Relaxed structures from a DFT study of Ta(N(CH3)2) adsorbed on Al-terminated Al3Ta(110)

They can include metastable forms and reference structures, such as a clean host or a free molecule. Learned potentials proposed many of the starting structures, and made any amorphous part.

A slab (Al66C2H6NTa19), relaxed in rev-vdW-DF2 with the first 48 atoms held:
94
Lattice="10.8783 0 0 -2.7196 12.8247 0 0 0 25" pbc="T T F"
Al 1.36 2.138 6
Al 4.079 2.138 6
Al 6.799 2.138 6
Al 9.518 2.138 6
Al -1.36 6.412 6
Al 1.36 6.412 6
Al 4.079 6.412 6
Al 6.799 6.412 6
Al -1.36 10.687 6
Al 1.36 10.687 6
Al 4.079 10.687 6
Al 6.799 10.687 6
Al 0 0 7.36
Ta 2.72 0 7.36
Al 5.439 0 7.36
Ta 8.159 0 7.36
Ta 0 4.275 7.36
Al 2.72 4.275 7.36
Ta 5.439 4.275 7.36
Al 8.159 4.275 7.36
Al 0 8.55 7.36
Ta 2.72 8.55 7.36
Al 5.439 8.55 7.36
Ta 8.159 8.55 7.36
Al 1.36 2.138 8.72
Al 4.079 2.138 8.72
Al 6.799 2.138 8.72
Al 9.518 2.138 8.72
Al -1.36 6.412 8.72
Al 1.36 6.412 8.72
Al 4.079 6.412 8.72
Al 6.799 6.412 8.72
Al -1.36 10.687 8.72
Al 1.36 10.687 8.72
Al 4.079 10.687 8.72
Al 6.799 10.687 8.72
Ta 0 0 10.079
Al 2.72 0 10.079
Ta 5.439 0 10.079
Al 8.159 0 10.079
Al 0 4.275 10.079
Ta 2.72 4.275 10.079
Al 5.439 4.275 10.079
Ta 8.159 4.275 10.079
Ta 0 8.55 10.079
Al 2.72 8.55 10.079
Ta 5.439 8.55 10.079
Al 8.159 8.55 10.079
Al 4.081 2.138 11.445
Al 6.802 2.145 11.41
Al 9.524 2.136 11.413
Al 1.354 6.415 11.417
Al 4.072 6.408 11.416
Al 6.786 6.407 11.412
Al 9.511 6.417 11.413
Al -1.367 10.689 11.437
Al 1.367 10.671 11.437
Al 4.081 10.679 11.397
Al 6.798 10.695 11.405
Al 1.356 2.146 11.47
Ta 0.03 12.801 12.684
Ta 8.16 0.007 12.78
Ta -0.03 4.286 12.781
Ta 5.419 4.266 12.792
Ta 2.708 8.56 12.815
Ta 8.128 8.554 12.776
Al 2.733 12.805 12.928
Al 2.696 4.255 12.993
Al 8.131 4.292 12.992
Al 5.424 8.53 12.988
Al -0.011 8.572 13.02
Al 0.029 0.043 13.076
Al 4.091 10.675 14.017
Al 6.758 10.681 14.046
Al 6.759 2.138 14.053
Al 9.472 2.167 14.063
Al 1.332 6.41 14.063
Al 4.055 6.412 14.058
Al 6.775 6.414 14.053
Al 9.494 6.417 14.053
Al 3.997 2.101 14.16
Al -1.453 10.577 14.172
Al 1.352 10.715 14.247
Al 1.276 2.293 14.329
Ta -0.335 12.76 15.208
H 5.575 0.026 15.948
N 1.214 11.505 16.131
C 2.43 12.144 16.674
H -0.188 10.035 16.79
H 3.198 11.382 16.913
C 0.727 10.533 17.14
H 1.496 9.758 17.322
H 2.2 12.694 17.604
H 0.515 11.034 18.101

A slab (Al66C2H6NTa19), relaxed in rev-vdW-DF2 with the first 48 atoms held:
94
Lattice="10.8783 0 0 -2.7196 12.8247 0 0 0 25" pbc="T T F"
Al 1.36 2.138 6
Al 4.079 2.138 6
Al 6.799 2.138 6
Al 9.518 2.138 6
Al -1.36 6.412 6
Al 1.36 6.412 6
Al 4.079 6.412 6
Al 6.799 6.412 6
Al -1.36 10.687 6
Al 1.36 10.687 6
Al 4.079 10.687 6
Al 6.799 10.687 6
Al 0 0 7.36
Ta 2.72 0 7.36
Al 5.439 0 7.36
Ta 8.159 0 7.36
Ta 0 4.275 7.36
Al 2.72 4.275 7.36
Ta 5.439 4.275 7.36
Al 8.159 4.275 7.36
Al 0 8.55 7.36
Ta 2.72 8.55 7.36
Al 5.439 8.55 7.36
Ta 8.159 8.55 7.36
Al 1.36 2.138 8.72
Al 4.079 2.138 8.72
Al 6.799 2.138 8.72
Al 9.518 2.138 8.72
Al -1.36 6.412 8.72
Al 1.36 6.412 8.72
Al 4.079 6.412 8.72
Al 6.799 6.412 8.72
Al -1.36 10.687 8.72
Al 1.36 10.687 8.72
Al 4.079 10.687 8.72
Al 6.799 10.687 8.72
Ta 0 0 10.079
Al 2.72 0 10.079
Ta 5.439 0 10.079
Al 8.159 0 10.079
Al 0 4.275 10.079
Ta 2.72 4.275 10.079
Al 5.439 4.275 10.079
Ta 8.159 4.275 10.079
Ta 0 8.55 10.079
Al 2.72 8.55 10.079
Ta 5.439 8.55 10.079
Al 8.159 8.55 10.079
Al 1.351 2.142 11.413
Al 4.072 2.137 11.414
Al 6.79 2.135 11.413
Al 9.508 2.137 11.413
Al -1.354 6.418 11.41
Al 4.083 6.403 11.417
Al 6.806 6.407 11.41
Al -1.354 10.682 11.411
Al 4.083 10.695 11.417
Al 6.806 10.693 11.407
Al 1.357 6.412 11.469
Al 1.357 10.688 11.469
Ta 2.776 8.55 12.671
Ta 2.694 0.001 12.788
Ta -0.028 4.281 12.786
Ta 5.419 4.275 12.799
Ta 8.168 8.55 12.788
Ta 5.42 12.817 12.796
Al 5.466 8.547 12.943
Al 10.856 0.012 12.993
Al 2.693 4.281 12.995
Al 8.137 4.265 12.995
Al 2.694 12.819 12.995
Al 0.053 8.552 13.086
Al 6.779 10.691 14.048
Al 1.335 2.138 14.055
Al 4.053 2.136 14.056
Al 6.779 2.135 14.056
Al 9.5 2.142 14.052
Al 4.023 6.414 14.092
Al 6.775 6.408 14.053
Al 9.476 6.399 14.052
Al -1.401 10.703 14.053
Al 4.023 10.683 14.089
Al 1.283 6.299 14.29
Al 1.282 10.806 14.295
Ta 2.485 8.55 15.284
H 5.758 8.625 16.13
N 3.774 8.542 16.801
C 5.193 8.569 17.072
H 5.512 7.658 17.615
H 1.873 8.434 17.742
H 5.463 9.443 17.694
C 2.955 8.458 18.008
H 3.166 7.538 18.582
H 3.107 9.334 18.665

A slab (Al66C2H6NTa19), relaxed in rev-vdW-DF2 with the first 48 atoms held:
94
Lattice="10.8783 0 0 -2.7196 12.8247 0 0 0 25" pbc="T T F"
Al 1.36 2.138 6
Al 4.079 2.138 6
Al 6.799 2.138 6
Al 9.518 2.138 6
Al -1.36 6.412 6
Al 1.36 6.412 6
Al 4.079 6.412 6
Al 6.799 6.412 6
Al -1.36 10.687 6
Al 1.36 10.687 6
Al 4.079 10.687 6
Al 6.799 10.687 6
Al 0 0 7.36
Ta 2.72 0 7.36
Al 5.439 0 7.36
Ta 8.159 0 7.36
Ta 0 4.275 7.36
Al 2.72 4.275 7.36
Ta 5.439 4.275 7.36
Al 8.159 4.275 7.36
Al 0 8.55 7.36
Ta 2.72 8.55 7.36
Al 5.439 8.55 7.36
Ta 8.159 8.55 7.36
Al 1.36 2.138 8.72
Al 4.079 2.138 8.72
Al 6.799 2.138 8.72
Al 9.518 2.138 8.72
Al -1.36 6.412 8.72
Al 1.36 6.412 8.72
Al 4.079 6.412 8.72
Al 6.799 6.412 8.72
Al -1.36 10.687 8.72
Al 1.36 10.687 8.72
Al 4.079 10.687 8.72
Al 6.799 10.687 8.72
Ta 0 0 10.079
Al 2.72 0 10.079
Ta 5.439 0 10.079
Al 8.159 0 10.079
Al 0 4.275 10.079
Ta 2.72 4.275 10.079
Al 5.439 4.275 10.079
Ta 8.159 4.275 10.079
Ta 0 8.55 10.079
Al 2.72 8.55 10.079
Ta 5.439 8.55 10.079
Al 8.159 8.55 10.079
Al 1.361 2.142 11.407
Al 4.078 2.142 11.407
Al 1.361 6.408 11.407
Al 4.078 6.408 11.406
Al -1.365 10.683 11.416
Al 1.36 10.687 11.409
Al 4.084 10.691 11.416
Al 6.799 10.687 11.419
Al 6.791 2.126 11.45
Al 9.526 2.125 11.453
Al -1.352 6.424 11.45
Al 6.791 6.425 11.453
Al 8.158 4.275 12.712
Ta 0.013 4.276 12.777
Ta 5.425 4.274 12.777
Ta 2.718 8.557 12.794
Ta 8.159 8.555 12.8
Ta 0.001 12.818 12.794
Ta 5.439 12.82 12.8
Al 5.447 0.027 13.021
Al 10.871 0.026 13.019
Al 2.719 4.275 13.021
Al -0.009 8.524 13.021
Al 5.446 8.524 13.02
Al 1.37 2.146 14.038
Al 4.066 2.145 14.037
Al 1.372 6.405 14.037
Al 4.068 6.404 14.038
Al -1.363 10.684 14.049
Al 1.359 10.687 14.043
Al 4.082 10.691 14.049
Al 6.798 10.687 14.054
Al 6.822 2.204 14.175
Al 9.497 2.204 14.178
Al 6.819 6.346 14.178
Al 9.494 6.346 14.175
Ta 8.158 4.275 15.395
N 8.167 4.272 17.37
H 8.156 2.165 17.542
H 8.179 6.378 17.543
C 8.166 3.059 18.181
C 8.178 5.483 18.182
H 7.276 3.028 18.837
H 9.066 3.018 18.823
H 7.286 5.524 18.835
H 9.076 5.514 18.826

A slab (Al66C2H6NTa19), relaxed in rev-vdW-DF2 with the first 48 atoms held:
94
Lattice="10.8783 0 0 -2.7196 12.8247 0 0 0 25" pbc="T T F"
Al 1.36 2.138 6
Al 4.079 2.138 6
Al 6.799 2.138 6
Al 9.518 2.138 6
Al -1.36 6.412 6
Al 1.36 6.412 6
Al 4.079 6.412 6
Al 6.799 6.412 6
Al -1.36 10.687 6
Al 1.36 10.687 6
Al 4.079 10.687 6
Al 6.799 10.687 6
Al 0 0 7.36
Ta 2.72 0 7.36
Al 5.439 0 7.36
Ta 8.159 0 7.36
Ta 0 4.275 7.36
Al 2.72 4.275 7.36
Ta 5.439 4.275 7.36
Al 8.159 4.275 7.36
Al 0 8.55 7.36
Ta 2.72 8.55 7.36
Al 5.439 8.55 7.36
Ta 8.159 8.55 7.36
Al 1.36 2.138 8.72
Al 4.079 2.138 8.72
Al 6.799 2.138 8.72
Al 9.518 2.138 8.72
Al -1.36 6.412 8.72
Al 1.36 6.412 8.72
Al 4.079 6.412 8.72
Al 6.799 6.412 8.72
Al -1.36 10.687 8.72
Al 1.36 10.687 8.72
Al 4.079 10.687 8.72
Al 6.799 10.687 8.72
Ta 0 0 10.079
Al 2.72 0 10.079
Ta 5.439 0 10.079
Al 8.159 0 10.079
Al 0 4.275 10.079
Ta 2.72 4.275 10.079
Al 5.439 4.275 10.079
Ta 8.159 4.275 10.079
Ta 0 8.55 10.079
Al 2.72 8.55 10.079
Ta 5.439 8.55 10.079
Al 8.159 8.55 10.079
Al 1.358 2.133 11.407
Al 9.519 2.133 11.407
Al -1.36 6.413 11.409
Al 1.365 6.416 11.416
Al 4.079 6.413 11.419
Al 6.794 6.408 11.416
Al -1.361 10.691 11.407
Al 6.8 10.692 11.407
Al 4.071 2.15 11.453
Al 6.806 2.149 11.45
Al 1.352 10.676 11.45
Al 4.087 10.675 11.452
Al 5.438 0.001 12.712
Ta 2.705 -0.001 12.777
Ta 8.171 0.001 12.777
Ta -0.002 4.282 12.794
Ta 5.439 4.28 12.8
Ta 2.719 8.545 12.8
Ta 8.16 8.543 12.794
Al -0.001 0 13.021
Al 2.726 4.248 13.02
Al 8.15 4.249 13.02
Al 0.008 8.576 13.021
Al 5.431 8.576 13.019
Al 1.348 2.129 14.038
Al 9.531 2.13 14.037
Al -1.361 6.412 14.043
Al 1.362 6.416 14.049
Al 6.795 6.409 14.049
Al -1.374 10.694 14.037
Al 6.809 10.695 14.038
Al 4.078 6.412 14.054
Al 4.099 2.071 14.179
Al 6.775 2.071 14.174
Al 1.382 10.753 14.176
Al 4.057 10.754 14.175
Ta 5.44 0.001 15.395
N 5.468 0.004 17.369
H 2.771 10.72 17.524
H 5.454 2.108 17.556
C 5.472 1.21 18.189
C 2.769 11.61 18.171
H 6.378 1.248 18.823
H 1.88 11.56 18.828
H 3.671 11.576 18.81
H 4.588 1.233 18.854

A slab (Al66C2H6NTa19), relaxed in rev-vdW-DF2 with the first 48 atoms held:
94
Lattice="10.8783 0 0 -2.7196 12.8247 0 0 0 25" pbc="T T F"
Al 1.36 2.138 6
Al 4.079 2.138 6
Al 6.799 2.138 6
Al 9.518 2.138 6
Al -1.36 6.412 6
Al 1.36 6.412 6
Al 4.079 6.412 6
Al 6.799 6.412 6
Al -1.36 10.687 6
Al 1.36 10.687 6
Al 4.079 10.687 6
Al 6.799 10.687 6
Al 0 0 7.36
Ta 2.72 0 7.36
Al 5.439 0 7.36
Ta 8.159 0 7.36
Ta 0 4.275 7.36
Al 2.72 4.275 7.36
Ta 5.439 4.275 7.36
Al 8.159 4.275 7.36
Al 0 8.55 7.36
Ta 2.72 8.55 7.36
Al 5.439 8.55 7.36
Ta 8.159 8.55 7.36
Al 1.36 2.138 8.72
Al 4.079 2.138 8.72
Al 6.799 2.138 8.72
Al 9.518 2.138 8.72
Al -1.36 6.412 8.72
Al 1.36 6.412 8.72
Al 4.079 6.412 8.72
Al 6.799 6.412 8.72
Al -1.36 10.687 8.72
Al 1.36 10.687 8.72
Al 4.079 10.687 8.72
Al 6.799 10.687 8.72
Ta 0 0 10.079
Al 2.72 0 10.079
Ta 5.439 0 10.079
Al 8.159 0 10.079
Al 0 4.275 10.079
Ta 2.72 4.275 10.079
Al 5.439 4.275 10.079
Ta 8.159 4.275 10.079
Ta 0 8.55 10.079
Al 2.72 8.55 10.079
Ta 5.439 8.55 10.079
Al 8.159 8.55 10.079
Al 1.353 2.131 11.399
Al 4.067 2.12 11.42
Al 6.807 2.142 11.424
Al 9.516 2.143 11.405
Al 1.358 6.42 11.413
Al 4.077 6.412 11.433
Al 9.515 6.417 11.408
Al -1.352 10.688 11.414
Al 1.368 10.694 11.418
Al 4.085 10.686 11.417
Al 6.808 10.683 11.413
Al 6.802 6.416 11.482
Ta 5.394 4.234 12.688
Ta 2.721 0.013 12.8
Ta 8.173 -0.001 12.79
Ta -0.012 4.284 12.786
Ta 2.74 8.545 12.79
Ta 8.189 8.549 12.78
Al 5.449 0.031 13.033
Al 2.695 4.258 12.959
Al 5.466 8.545 12.977
Al 0.027 8.57 12.992
Al -2.716 12.81 12.988
Al 8.124 4.34 13.074
Al 1.329 2.125 14.022
Al 9.537 2.141 14.044
Al 6.875 2.121 14.121
Al -1.308 6.448 14.057
Al 1.394 6.423 14.059
Al 4.151 6.443 14.15
Al -1.342 10.691 14.051
Al 1.38 10.693 14.062
Al 4.092 10.688 14.057
Al 6.822 10.684 14.057
Al 4.053 2.104 14.188
Al 6.885 6.552 14.353
Ta 5.559 4.299 15.231
N 4.427 2.646 16.092
H 3.68 4.671 16.238
H 5.526 0.902 16.518
H 2.458 3.443 16.471
C 3.527 3.626 16.692
C 4.808 1.569 17.017
H 3.924 0.975 17.312
H 3.686 3.728 17.777
H 5.282 1.976 17.927
